Relaxed structures: bilayer LaAgP2Se6

The layers stand free in vacuum.

One layer alone (1 Ag, 1 La, 2 P and 6 Se atoms), relaxed in r2SCAN+rVV10:
10
Lattice="6.7127 0 0 -3.3564 5.8134 0 0 0 25.92" pbc="T T F"
Se -0.818 1.946 14.509
Se 2.08 4.132 14.509
Se -1.262 5.549 14.509
P 0 3.876 15.185
Ag 3.356 1.938 15.533
La 0 0 16.729
P 0 3.876 17.444
Se 3.968 0.073 18.024
Se 1.436 2.341 18.024
Se 4.666 3.4 18.024
